Relaxed structures from a DFT study of one Hf atom on free-standing monolayer 1T-PtS2 with two S vacancies, one in each face and as close as they can be

They can include metastable forms and reference structures, such as a clean host or a free molecule. Learned potentials proposed many of the starting structures, and made any amorphous part.

A slab (HfPt16S30), relaxed in r2SCAN+rVV10:
47
Lattice="14.0943 0 0 -7.0471 12.206 0 0 0 16" pbc="T T F"
S 7.985 8.429 6.543
Pt 6.259 11.677 6.599
S -4.367 11.788 6.672
S 7.966 2.549 6.829
S 0.893 2.552 6.789
S 4.504 2.615 6.784
S 11.47 2.555 6.829
S -0.852 5.619 6.8
S 2.689 5.626 6.806
S 6.202 5.617 6.824
S 9.727 5.594 6.811
S -2.608 8.656 6.784
S 0.914 8.666 6.803
S 4.458 8.7 6.817
S -0.894 11.721 6.81
S 2.719 11.716 6.84
Hf 8.041 10.415 7.902
Pt 2.604 1.555 7.986
Pt 0.914 4.6 8.031
Pt -4.366 7.629 8.035
Pt 6.224 7.667 8.046
Pt -2.653 10.699 8.03
Pt 0.9 10.712 8.039
Pt 6.166 1.54 8.073
Pt 9.757 1.534 8.093
Pt -0.784 1.563 8.05
Pt -2.599 4.585 8.063
Pt 4.433 4.602 8.074
Pt 7.963 4.582 8.069
Pt -0.848 7.654 8.051
Pt 2.685 7.666 8.052
Pt 4.441 10.702 8.11
S 4.349 0.53 9.272
S 7.953 0.521 9.309
S 11.571 0.528 9.315
S 2.647 3.535 9.264
S -0.817 3.583 9.297
S 6.195 3.574 9.32
S 9.732 3.575 9.322
S -2.619 6.639 9.293
S 0.917 6.643 9.299
S 7.969 6.626 9.3
S 4.468 6.668 9.295
S -0.875 9.703 9.279
S 2.631 9.683 9.321
S 6.149 9.686 9.426
S -4.264 9.597 9.457

A slab (HfPt16S30, net moment 2 μB), relaxed in r2SCAN+rVV10:
47
Lattice="14.0943 0 0 -7.0471 12.206 0 0 0 16" pbc="T T F"
S 4.622 2.67 6.613
S 11.295 2.602 6.656
S -0.892 5.582 6.726
S 7.899 8.478 6.652
S -2.661 8.646 6.726
S 0.888 8.652 6.711
S -4.507 11.696 6.747
S 0.826 2.459 6.75
S 7.947 2.534 6.78
S 2.647 5.594 6.752
S 6.166 5.617 6.779
S 9.7 5.602 6.772
S 4.444 8.698 6.785
S -0.881 11.705 6.752
S 2.705 11.71 6.786
Pt 2.677 1.548 7.916
Pt 6.186 1.536 8.004
Pt 9.689 1.526 8.041
Pt 0.865 4.553 7.963
Pt 4.421 4.593 8.004
Pt 7.934 4.583 8.002
Pt 11.447 4.569 7.998
Pt -0.884 7.63 7.959
Pt 2.651 7.644 7.982
Pt 6.163 7.631 8.039
Pt 9.678 7.632 7.997
Pt -2.675 10.683 7.962
Pt 0.896 10.683 7.982
Pt 7.851 10.688 8.048
Pt 13.184 1.459 8.058
Pt 4.445 10.707 8.084
S 4.373 0.511 9.22
S -0.882 3.542 9.216
S 2.627 3.535 9.221
S 6.174 3.567 9.249
S 0.872 6.603 9.205
S -4.426 9.678 9.213
S -0.896 9.664 9.205
S 2.626 9.656 9.23
S 7.927 0.479 9.285
S 11.464 0.501 9.303
S 9.691 3.568 9.264
S -2.619 6.628 9.254
S 4.377 6.629 9.284
S 7.933 6.613 9.263
S 6.165 9.681 9.3
Hf 0.955 0.546 9.387

A slab (HfPt16S30), relaxed in r2SCAN+rVV10:
47
Lattice="14.0943 0 0 -7.0471 12.206 0 0 0 16" pbc="T T F"
S 11.292 2.717 6.543
Pt 6.196 11.801 6.598
S 0.979 2.546 6.673
S 4.517 2.61 6.786
S 7.964 2.58 6.826
S -0.855 5.637 6.786
S 2.656 5.589 6.812
S 6.189 5.642 6.831
S 9.707 5.645 6.812
S -2.607 8.676 6.803
S 0.915 8.682 6.805
S 4.458 8.719 6.842
S 7.947 8.672 6.831
S -4.39 11.72 6.792
S -0.831 11.739 6.808
S 2.716 11.733 6.817
Hf 13.041 1.772 7.901
Pt 2.649 1.495 7.988
Pt 9.751 1.574 8.046
Pt -2.624 4.627 8.035
Pt 0.892 4.575 8.031
Pt 2.679 7.647 8.042
Pt -2.606 10.715 8.034
Pt 6.201 1.556 8.076
Pt 4.416 4.587 8.076
Pt 7.948 4.622 8.07
Pt -4.377 7.68 8.065
Pt -0.843 7.661 8.053
Pt 6.207 7.699 8.095
Pt 0.934 10.715 8.054
Pt 4.441 10.718 8.111
Pt -6.085 10.762 8.052
S 4.385 0.542 9.266
S 8.009 0.553 9.296
S 2.633 3.518 9.274
S 6.193 3.596 9.322
S 9.722 3.606 9.3
S -2.607 6.635 9.295
S 0.918 6.613 9.281
S 4.427 6.644 9.311
S 7.961 6.657 9.324
S -4.353 9.724 9.3
S -0.835 9.695 9.301
S 2.654 9.661 9.323
S 6.242 9.774 9.317
S 11.463 0.499 9.426
S -0.869 3.73 9.457

A slab (HfPt16S30, net moment 2 μB), relaxed in r2SCAN+rVV10:
47
Lattice="14.0943 0 0 -7.0471 12.206 0 0 0 16" pbc="T T F"
S 11.301 2.691 6.188
S 7.597 2.898 6.427
S -0.893 11.723 6.531
S -0.917 5.57 6.559
S 0.928 8.612 6.588
S -2.695 8.662 6.605
S 3.031 11.467 6.642
S 4.314 2.582 6.665
S 2.564 5.564 6.705
S 6.119 5.66 6.734
S 9.577 5.722 6.658
S -4.564 11.711 6.69
Pt 9.277 1.395 6.752
S 0.763 2.364 6.761
S 4.475 8.72 6.814
S 7.887 8.685 6.789
Pt 6.097 1.596 7.794
Pt 11.376 4.624 7.763
Pt -0.886 7.637 7.804
Pt -2.678 10.713 7.82
Pt 0.975 10.664 7.758
Pt 2.593 1.514 7.868
Pt 0.791 4.511 7.869
Pt 4.33 4.584 7.942
Pt 2.642 7.625 7.923
Pt 7.865 4.66 7.955
Pt -4.416 7.694 7.964
Pt 7.832 10.783 8.041
Pt 6.185 7.653 8.061
Pt 4.615 10.632 8.216
Pt -0.303 1.155 8.4
Hf 11.074 1.899 8.497
S 8.108 0.631 8.678
S -0.844 9.706 9.005
S 4.404 0.5 9.101
S -0.991 3.399 9.14
S -2.597 6.608 9.09
S 0.817 6.591 9.092
S 2.547 3.522 9.16
S 6.111 3.561 9.153
S 4.367 6.603 9.233
S 2.575 9.641 9.171
S -4.364 9.748 9.165
S 9.709 3.841 9.309
S 7.962 6.635 9.281
S 6.305 9.612 9.385
S 12.184 0.149 9.812

A slab (HfPt16S30, net moment 2 μB), relaxed in r2SCAN+rVV10:
47
Lattice="14.0943 0 0 -7.0471 12.206 0 0 0 16" pbc="T T F"
Pt 9.246 1.567 6.158
S 7.496 2.885 6.4
S -0.916 5.55 6.738
S -2.658 8.655 6.747
S 2.87 11.561 6.745
S 0.809 2.41 6.814
S 11.416 2.4 6.763
S 4.404 2.576 6.775
S 2.633 5.623 6.777
S 9.672 5.609 6.79
S 6.157 5.695 6.831
S 0.92 8.684 6.758
S -4.503 11.707 6.804
S -0.852 11.723 6.755
S 7.906 8.723 6.896
S 4.493 8.793 6.92
Pt 2.609 1.502 7.98
Pt 6.137 1.567 7.989
Pt 0.856 4.536 7.98
Pt 11.438 4.512 7.996
Pt 4.375 4.596 8.034
Pt 7.886 4.612 8.013
Pt -0.871 7.625 7.964
Pt -4.401 7.653 8.044
Pt 2.67 7.668 8.035
Pt -2.659 10.697 7.989
Pt 0.938 10.714 8.007
Pt -6.204 10.796 8.142
Pt -0.676 1.34 8.232
Pt 6.202 7.69 8.155
Pt 4.586 10.72 8.298
Hf 10.157 1.252 8.594
S -0.871 3.477 9.208
S 2.602 3.527 9.244
S -2.61 6.583 9.219
S 0.876 6.604 9.214
S -0.839 9.678 9.201
S 4.379 0.509 9.255
S 7.848 0.513 9.343
S 6.142 3.577 9.259
S 4.395 6.624 9.312
S 7.98 6.6 9.349
S -4.386 9.713 9.265
S 2.616 9.664 9.329
S 9.652 3.621 9.355
S 6.286 9.7 9.461
S 12.023 0.302 9.842

A slab (HfPt16S30, net moment 2 μB), relaxed in r2SCAN+rVV10:
47
Lattice="14.0943 0 0 -7.0471 12.206 0 0 0 16" pbc="T T F"
S 1.095 2.646 6.033
S -4.046 11.68 6.059
S 4.619 2.62 6.342
S 2.633 5.57 6.506
S -2.634 8.554 6.452
S -0.738 11.678 6.475
S -0.961 5.502 6.576
S 9.71 5.516 6.642
S 6.235 5.567 6.568
S 0.86 8.598 6.612
S 7.78 8.673 6.59
Pt -0.34 1.028 6.728
S 8.078 2.492 6.652
S 11.455 2.364 6.762
S 4.391 8.819 6.939
S 2.654 11.653 6.87
Pt 2.746 1.453 7.302
Pt -5.83 11.152 7.336
Pt -2.569 10.644 7.59
Pt 6.186 1.506 7.735
Pt 0.88 4.482 7.688
Pt 4.419 4.536 7.729
Pt 9.63 7.66 7.734
Pt -0.931 7.549 7.795
Pt 11.436 4.534 7.945
Pt 7.931 4.572 7.879
Pt 2.585 7.553 7.876
Pt 6.106 7.631 7.9
Pt 0.82 10.599 7.918
Pt 9.62 1.419 8.143
S 6.254 11.559 8.298
Pt 4.23 10.51 8.534
S -4.449 9.798 8.741
S 4.322 0.484 8.777
Hf 12.439 1.619 8.841
S 2.626 3.337 8.786
S 6.126 3.521 9.029
S 0.828 6.462 9.025
S -2.729 6.648 9.041
S -1.004 9.582 9.039
S 4.366 6.518 9.093
S 7.921 6.65 9.074
S 7.728 0.441 9.175
S 9.649 3.564 9.257
S 2.342 9.421 9.311
S -0.783 3.815 9.389
S 10.756 0.243 9.967

A slab (HfPt16S30, net moment 2 μB), relaxed in r2SCAN+rVV10:
47
Lattice="14.0943 0 0 -7.0471 12.206 0 0 0 16" pbc="T T F"
S 0.915 2.614 6.488
S 8.091 2.575 6.544
S 9.711 5.631 6.538
S -0.847 5.653 6.535
S 7.882 8.613 6.518
S 11.574 2.474 6.552
S 2.703 5.634 6.608
S -2.631 8.731 6.642
S 0.898 8.673 6.597
S 4.459 8.663 6.639
S -4.642 11.718 6.646
S 2.733 11.667 6.626
S 4.447 2.506 6.717
S 6.176 5.62 6.662
S -1.013 11.732 6.724
Pt 6.973 11.078 6.963
Pt -2.587 4.554 7.746
Pt -0.631 1.447 7.789
Pt 9.814 1.514 7.83
Pt 0.899 4.622 7.786
Pt 7.983 4.568 7.824
Pt -4.398 7.63 7.839
Pt -0.866 7.659 7.839
Pt 0.886 10.716 7.834
Pt 2.444 1.577 7.87
Pt 6.23 1.555 7.874
Pt 4.423 4.578 7.897
Pt 6.217 7.635 7.889
Pt 2.674 7.666 7.859
Pt 4.484 10.68 7.89
Pt -2.731 10.671 8.001
Hf -5.524 11.363 8.893
S 11.665 0.511 9.04
S -0.829 3.567 9.012
S 9.779 3.557 9.032
S -2.624 6.557 9.027
S 8.003 0.541 9.079
S 2.591 3.577 9.078
S 6.233 3.565 9.112
S 0.889 6.642 9.081
S 4.424 6.641 9.137
S 7.976 6.59 9.091
S -0.861 9.701 9.108
S 2.612 9.695 9.103
S 6.323 9.778 9.056
S -4.185 9.39 9.447
S 3.693 0.313 9.512

A slab (HfPt16S30, net moment 2 μB), relaxed in r2SCAN+rVV10:
47
Lattice="14.0943 0 0 -7.0471 12.206 0 0 0 16" pbc="T T F"
S 11.281 2.648 6.544
S 0.865 2.558 6.575
S 7.891 2.542 6.72
S 4.384 2.562 6.678
S -0.954 5.62 6.7
S 2.547 5.577 6.704
S 6.099 5.602 6.7
S 9.634 5.606 6.706
S -2.716 8.67 6.677
S 0.82 8.672 6.679
S 4.369 8.711 6.735
S 7.833 8.662 6.702
S -4.557 11.717 6.685
S -0.938 11.724 6.689
S 2.667 11.715 6.727
Pt 2.574 1.543 7.89
Pt 4.33 4.579 7.946
Pt 7.864 4.591 7.949
Pt 2.582 7.644 7.925
Pt -0.947 7.665 7.93
Pt 9.615 7.661 7.937
Pt -2.741 10.711 7.906
Pt 0.85 10.706 7.925
Pt 6.115 1.533 7.959
Pt 9.669 1.546 7.97
Pt 0.791 4.579 7.954
Pt 11.382 4.616 7.966
Pt 6.101 7.645 7.968
Pt 4.412 10.69 8.014
Pt 7.799 10.681 7.95
Hf -1.026 1.827 8.099
S 4.297 0.529 9.159
S 7.909 0.524 9.189
S 2.558 3.545 9.183
S 6.101 3.579 9.196
S 9.624 3.589 9.215
S 0.814 6.629 9.174
S 4.327 6.619 9.192
S 7.867 6.626 9.199
S -2.712 6.652 9.189
S 2.511 9.63 9.215
S -4.454 9.69 9.171
S -0.95 9.697 9.169
S 6.122 9.691 9.211
S 11.382 0.455 9.329
Pt 0.758 0.566 9.403
S -0.969 3.815 9.456

A slab (HfPt16S30, net moment 2 μB), relaxed in r2SCAN+rVV10:
47
Lattice="14.0943 0 0 -7.0471 12.206 0 0 0 16" pbc="T T F"
S 11.256 2.721 6.543
Pt 6.16 11.804 6.599
S 0.943 2.55 6.674
S 4.481 2.614 6.787
S 7.927 2.583 6.826
S -0.891 5.64 6.786
S 2.62 5.592 6.813
S 6.153 5.646 6.832
S 9.671 5.649 6.812
S -2.644 8.68 6.803
S 0.879 8.686 6.806
S 4.422 8.723 6.843
S 7.911 8.677 6.833
S -4.427 11.724 6.794
S -0.868 11.742 6.809
S 2.68 11.737 6.818
Hf 13.004 1.774 7.901
Pt 2.612 1.498 7.99
Pt 9.715 1.578 8.046
Pt -2.66 4.631 8.035
Pt 0.855 4.579 8.032
Pt 2.643 7.651 8.042
Pt -2.643 10.718 8.035
Pt 6.165 1.56 8.076
Pt 4.379 4.591 8.076
Pt 7.912 4.626 8.07
Pt -4.413 7.683 8.066
Pt -0.88 7.665 8.053
Pt 6.17 7.703 8.096
Pt 0.898 10.719 8.055
Pt 4.405 10.721 8.112
Pt -6.121 10.765 8.054
S 4.348 0.546 9.268
S 7.973 0.556 9.297
S 2.596 3.522 9.275
S 6.156 3.6 9.322
S 9.685 3.61 9.3
S -2.644 6.638 9.295
S 0.881 6.617 9.281
S 4.391 6.648 9.312
S 7.925 6.661 9.325
S -4.389 9.727 9.302
S -0.872 9.699 9.302
S 2.617 9.665 9.324
S 6.206 9.777 9.319
S 11.427 0.503 9.426
S -0.906 3.733 9.457
